Relaxed structures from a DFT study of ZrCl4 adsorbed on Si(110), with one H on each top Si atom

They can include metastable forms and reference structures, such as a clean host or a free molecule. Learned potentials proposed many of the starting structures, and made any amorphous part.

A slab (Cl4H24Si60Zr), relaxed in r2SCAN+rVV10 with the first 24 atoms held:
89
Lattice="11.531 0 0 0 10.8715 0 0 0 31" pbc="T T F"
H 0 0.874 5
H 3.844 0.874 5
H 7.687 0.874 5
H 1.922 3.203 5
H 5.766 3.203 5
H 9.609 3.203 5
H 0 6.309 5
H 3.844 6.309 5
H 7.687 6.309 5
H 1.922 8.639 5
H 5.766 8.639 5
H 9.609 8.639 5
Si 0 0 6.214
Si 3.844 0 6.214
Si 7.687 0 6.214
Si 1.922 4.077 6.214
Si 5.766 4.077 6.214
Si 9.609 4.077 6.214
Si 0 5.436 6.214
Si 3.844 5.436 6.214
Si 7.687 5.436 6.214
Si 1.922 9.513 6.214
Si 5.766 9.513 6.214
Si 9.609 9.513 6.214
Si 0 1.359 8.128
Si 3.844 1.359 8.129
Si 7.687 1.359 8.129
Si 1.922 2.717 8.127
Si 5.766 2.719 8.131
Si 9.609 2.717 8.127
Si 0 6.796 8.129
Si 3.844 6.795 8.128
Si 7.687 6.795 8.128
Si 1.923 8.154 8.129
Si 5.766 8.154 8.129
Si 9.609 8.154 8.129
Si 0 0 10.047
Si 3.846 0.002 10.049
Si 7.685 0.002 10.049
Si 1.922 4.076 10.046
Si 9.61 4.076 10.046
Si 0 5.436 10.047
Si 3.843 5.435 10.045
Si 7.688 5.435 10.045
Si 1.923 9.515 10.048
Si 5.766 9.512 10.049
Si 9.608 9.515 10.048
Si 5.766 4.077 10.054
Si 0 1.356 11.967
Si 3.845 1.359 11.971
Si 7.686 1.359 11.971
Si 1.921 2.716 11.964
Si 5.766 2.723 11.982
Si 9.61 2.716 11.964
Si 0 6.796 11.965
Si 3.841 6.794 11.962
Si 7.69 6.794 11.962
Si 1.921 8.156 11.967
Si 5.766 8.15 11.967
Si 9.61 8.156 11.967
Si 1.917 4.081 13.874
Si 5.766 4.114 13.886
Si 9.614 4.081 13.874
Si 0 5.429 13.874
Si 3.829 5.436 13.878
Si 7.702 5.436 13.878
Si 1.921 9.52 13.88
Si 5.766 9.514 13.879
Si 9.61 9.52 13.88
Si 0 10.863 13.88
Si 3.845 10.859 13.878
Si 7.686 10.859 13.878
H 0 0.867 15.092
H 3.85 0.863 15.089
H 7.681 0.863 15.089
H 1.91 3.206 15.085
H 5.766 3.243 15.11
H 9.621 3.206 15.085
H 0 6.299 15.09
H 3.806 6.326 15.077
H 7.726 6.326 15.077
H 1.921 8.645 15.092
H 5.766 8.638 15.091
H 9.61 8.645 15.092
Cl 5.765 5.968 17.43
Cl 3.828 2.655 17.513
Cl 7.703 2.655 17.513
Zr 5.765 3.764 18.173
Cl 5.765 3.822 20.492
